Relaxed structures: P42/mnm GeO2(110) on Pm-3m CsCl(110)

4 cells of GeO2(110) on 3 of CsCl(110), with [001] along [1-10]; the film is strained by +0.7% and −1.3% in the plane and +0.0% along its normal. The learned potential PET-MAD placed the film on the substrate, for up to three pairs of terminations. DFT then relaxed up to 6 Å on each side of the interface, with the rest of the substrate held and the rest of the film rigid, and the same atoms of each slab alone.

The interface (21 Cl, 21 Cs, 48 Ge and 96 O atoms), relaxed in r2SCAN+rVV10:
186
Lattice="0 5.7877 0 -12.2774 0 0 0 0 51.84" pbc="T T F"
Cs -12.274 -0.001 6.734
Cs -8.181 -0.001 6.734
Cs -4.089 -0.001 6.734
Cl -10.231 2.89 6.754
Cl -6.138 2.89 6.754
Cl -2.046 2.89 6.754
Cl -10.234 0.001 9.6
Cl -6.141 0.001 9.6
Cl -2.049 0.001 9.6
Cs -12.27 2.9 9.622
Cs -8.177 2.9 9.622
Cs -4.085 2.9 9.622
Cs -8.185 0 12.533
Cs -4.093 0 12.533
Cs 0 0 12.533
Cl -10.231 2.894 12.533
Cl -6.139 2.894 12.533
Cl -2.046 2.894 12.533
Cl -10.231 0 15.426
Cl -6.139 0 15.426
Cl -2.046 0 15.426
Cs -8.185 2.894 15.426
Cs -4.093 2.894 15.426
Cs 0 2.894 15.426
Cs -8.185 0 18.32
Cs -4.093 0 18.32
Cs 0 0 18.32
Cl -10.231 2.894 18.32
Cl -6.139 2.894 18.32
Cl -2.046 2.894 18.32
Cl -6.143 0.043 21.174
Cl -2.038 0.042 21.174
Cs -8.12 2.938 21.207
Cs -4.09 2.931 21.17
Cs -0.062 2.937 21.207
Cl -10.229 0.048 21.534
Cl -6.084 2.98 23.898
Cl -2.096 2.978 23.902
Cs -4.09 0.068 24.15
Cs -7.887 0.107 24.362
Cs -0.288 0.102 24.362
Cl -10.22 4.027 25.841
O -7.137 1.326 26.966
O -1.017 1.328 26.966
O -7.169 4.263 26.983
O -0.99 4.262 26.982
Ge -7.164 2.791 28.034
O -2.934 2.792 28.05
Ge -0.997 2.792 28.035
O -5.219 5.686 28.048
O -2.938 5.688 28.048
O -5.226 2.795 28.05
Ge -10.22 4.222 28.149
O -11.375 5.722 28.141
O -9.06 5.72 28.139
Ge -7.159 5.688 28.105
Ge -0.997 5.688 28.105
O -11.387 2.739 28.196
O -9.051 2.742 28.198
Ge -10.218 1.338 28.429
Ge -4.079 1.349 28.362
Ge -4.078 4.237 28.36
O -7.091 1.34 29.412
O -1.063 1.339 29.415
O -7.109 4.237 29.412
O -1.055 4.239 29.414
O -4.071 1.339 30.142
O -10.217 4.24 30.097
O -4.08 4.241 30.142
O -10.216 1.339 30.192
Ge -7.143 1.341 31.282
Ge -1.01 1.341 31.284
O -12.088 2.787 31.329
O -8.339 2.789 31.324
O -5.932 2.79 31.332
O -2.226 2.786 31.337
Ge -7.144 4.236 31.278
Ge -1.01 4.233 31.278
O -12.092 5.679 31.323
O -8.341 5.679 31.321
O -5.929 5.684 31.342
O -2.227 5.684 31.348
Ge -10.214 2.811 31.355
Ge -4.08 2.789 31.39
Ge -10.216 5.662 31.359
Ge -4.079 5.683 31.394
O -10.217 1.342 32.539
O -4.078 1.342 32.539
O -10.217 4.236 32.539
O -4.078 4.236 32.539
O -7.146 1.342 33.225
O -1.008 1.342 33.225
O -7.146 4.236 33.225
O -1.008 4.236 33.225
Ge -10.216 1.341 34.437
Ge -4.077 1.341 34.437
O -11.41 2.785 34.437
O -9.022 2.794 34.435
Ge -7.147 2.789 34.437
O -5.271 2.785 34.437
O -2.884 2.794 34.435
Ge -1.008 2.789 34.437
Ge -10.216 4.235 34.437
Ge -4.077 4.235 34.437
O -11.41 5.678 34.437
O -9.022 5.688 34.435
Ge -7.147 5.683 34.437
O -5.271 5.678 34.437
O -2.884 5.688 34.435
Ge -1.008 5.683 34.437
O -7.147 1.342 35.649
O -1.009 1.342 35.649
O -7.147 4.236 35.649
O -1.009 4.236 35.649
O -10.216 1.342 36.334
O -4.077 1.342 36.334
O -10.216 4.236 36.334
O -4.077 4.236 36.334
Ge -7.147 1.341 37.547
Ge -1.008 1.341 37.547
O -12.092 2.794 37.545
Ge -10.216 2.789 37.547
O -8.341 2.785 37.547
O -5.953 2.794 37.545
Ge -4.077 2.789 37.547
O -2.202 2.785 37.547
Ge -7.147 4.235 37.547
Ge -1.008 4.235 37.547
O -12.092 5.688 37.545
Ge -10.216 5.683 37.547
O -8.341 5.678 37.547
O -5.953 5.688 37.545
Ge -4.077 5.683 37.547
O -2.202 5.678 37.547
O -10.217 1.342 38.758
O -4.078 1.342 38.758
O -10.217 4.236 38.758
O -4.078 4.236 38.758
O -7.146 1.342 39.444
O -1.008 1.342 39.444
O -7.146 4.236 39.444
O -1.008 4.236 39.444
Ge -7.148 2.788 40.598
Ge -1.009 2.788 40.598
Ge -7.148 5.682 40.598
Ge -1.009 5.682 40.598
Ge -10.217 1.341 40.711
Ge -4.078 1.341 40.711
O -11.426 2.789 40.655
O -9.008 2.789 40.651
O -5.287 2.789 40.655
O -2.869 2.789 40.651
Ge -10.217 4.235 40.711
Ge -4.078 4.235 40.711
O -11.426 5.682 40.655
O -9.008 5.682 40.651
O -5.287 5.682 40.655
O -2.869 5.682 40.651
O -7.148 1.342 41.838
O -1.01 1.342 41.838
O -7.148 4.236 41.838
O -1.01 4.236 41.838
O -10.215 1.341 42.578
O -4.077 1.341 42.578
O -10.215 4.235 42.578
O -4.077 4.235 42.578
Ge -7.147 1.341 43.627
Ge -1.009 1.341 43.627
Ge -7.147 4.235 43.627
Ge -1.009 4.235 43.627
O -12.146 2.79 43.923
O -8.287 2.79 43.925
O -6.007 2.79 43.923
O -2.148 2.79 43.925
O -12.146 5.684 43.923
O -8.287 5.684 43.925
O -6.007 5.684 43.923
O -2.148 5.684 43.925
Ge -10.216 2.789 43.952
Ge -4.077 2.789 43.952
Ge -10.216 5.683 43.952
Ge -4.077 5.683 43.952
O -10.218 1.343 45.02
O -4.079 1.343 45.02
O -10.218 4.236 45.02
O -4.079 4.236 45.02

The strained slab of P42/mnm GeO2(110) alone (48 Ge and 96 O atoms), relaxed in r2SCAN+rVV10:
144
Lattice="0 5.7877 0 -12.2774 0 0 0 0 32" pbc="T T F"
O -7.137 1.405 6.964
O -1.002 1.407 6.965
O -7.135 4.299 6.963
O -1.003 4.301 6.963
Ge -7.137 2.852 8.022
Ge -1.002 2.854 8.024
Ge -7.145 5.746 8.023
Ge -1.002 5.747 8.024
O -11.355 2.854 8.079
O -9.064 2.854 8.08
O -5.212 2.854 8.082
O -2.929 2.853 8.082
O -11.355 5.747 8.082
O -9.071 5.748 8.082
O -5.219 5.747 8.077
O -2.929 5.747 8.076
Ge -10.212 1.407 8.358
Ge -4.072 1.406 8.358
Ge -10.212 4.3 8.361
Ge -4.071 4.301 8.359
O -7.137 1.405 9.408
O -1.007 1.407 9.409
O -7.141 4.298 9.408
O -0.994 4.301 9.41
O -10.209 1.409 10.151
O -4.069 1.407 10.152
O -10.21 4.301 10.155
O -4.07 4.302 10.151
Ge -7.136 1.408 11.267
Ge -1 1.406 11.267
O -12.073 2.852 11.338
O -8.35 2.853 11.343
O -5.935 2.858 11.339
O -2.21 2.854 11.339
Ge -7.141 4.303 11.267
Ge -0.998 4.302 11.267
O -12.068 5.749 11.335
O -5.929 5.748 11.341
O -2.21 5.747 11.34
O -8.347 5.753 11.338
Ge -10.213 2.854 11.391
Ge -4.074 2.855 11.391
Ge -10.21 5.749 11.39
Ge -4.071 5.748 11.392
O -10.213 1.408 12.547
O -4.075 1.408 12.547
O -10.213 4.302 12.547
O -4.075 4.302 12.547
O -7.143 1.408 13.233
O -1.004 1.408 13.233
O -7.143 4.302 13.233
O -1.004 4.302 13.233
Ge -10.213 1.407 14.446
Ge -4.074 1.407 14.446
O -11.407 2.85 14.446
O -9.019 2.86 14.444
Ge -7.143 2.855 14.446
O -5.268 2.85 14.446
O -2.88 2.86 14.444
Ge -1.005 2.855 14.446
Ge -10.213 4.301 14.446
Ge -4.074 4.301 14.446
O -11.407 5.744 14.446
Ge -7.143 5.748 14.446
O -5.268 5.744 14.446
Ge -1.005 5.748 14.446
O -9.019 5.753 14.444
O -2.88 5.753 14.444
O -7.144 1.408 15.657
O -1.005 1.408 15.657
O -7.144 4.302 15.657
O -1.005 4.302 15.657
O -10.212 1.408 16.343
O -4.073 1.408 16.343
O -10.212 4.302 16.343
O -4.073 4.302 16.343
Ge -7.143 1.407 17.555
Ge -1.004 1.407 17.555
O -12.088 2.86 17.553
Ge -10.213 2.855 17.555
O -8.337 2.85 17.556
O -5.949 2.86 17.553
Ge -4.074 2.855 17.555
O -2.199 2.85 17.556
Ge -7.143 4.301 17.555
Ge -1.004 4.301 17.555
Ge -10.213 5.748 17.555
O -8.337 5.744 17.556
Ge -4.074 5.748 17.555
O -2.199 5.744 17.556
O -12.088 5.753 17.553
O -5.949 5.753 17.553
O -10.213 1.408 18.767
O -4.075 1.408 18.767
O -10.213 4.302 18.767
O -4.075 4.302 18.767
O -7.143 1.408 19.453
O -1.004 1.408 19.453
O -7.143 4.302 19.453
O -1.004 4.302 19.453
Ge -7.144 2.854 20.606
Ge -1.005 2.854 20.606
Ge -7.144 5.748 20.606
Ge -1.005 5.748 20.606
Ge -10.213 1.407 20.72
Ge -4.075 1.407 20.72
O -11.422 2.854 20.663
O -9.004 2.854 20.66
O -5.284 2.854 20.663
O -2.866 2.854 20.66
Ge -10.213 4.301 20.72
Ge -4.075 4.301 20.72
O -11.422 5.748 20.663
O -9.004 5.748 20.66
O -5.284 5.748 20.663
O -2.866 5.748 20.66
O -7.145 1.408 21.847
O -1.006 1.408 21.847
O -7.145 4.301 21.847
O -1.006 4.301 21.847
O -10.212 1.407 22.586
O -4.073 1.407 22.586
O -10.212 4.301 22.586
O -4.073 4.301 22.586
Ge -7.144 1.407 23.636
Ge -1.005 1.407 23.636
Ge -7.144 4.301 23.636
Ge -1.005 4.301 23.636
O -12.143 2.856 23.932
O -8.283 2.856 23.933
O -6.004 2.856 23.932
O -2.144 2.856 23.933
O -12.143 5.75 23.932
O -8.283 5.749 23.933
O -6.004 5.75 23.932
O -2.144 5.749 23.933
Ge -10.213 2.855 23.961
Ge -4.074 2.855 23.961
Ge -10.213 5.749 23.961
Ge -4.074 5.749 23.961
O -10.214 1.409 25.029
O -4.076 1.409 25.029
O -10.214 4.302 25.029
O -4.076 4.302 25.029
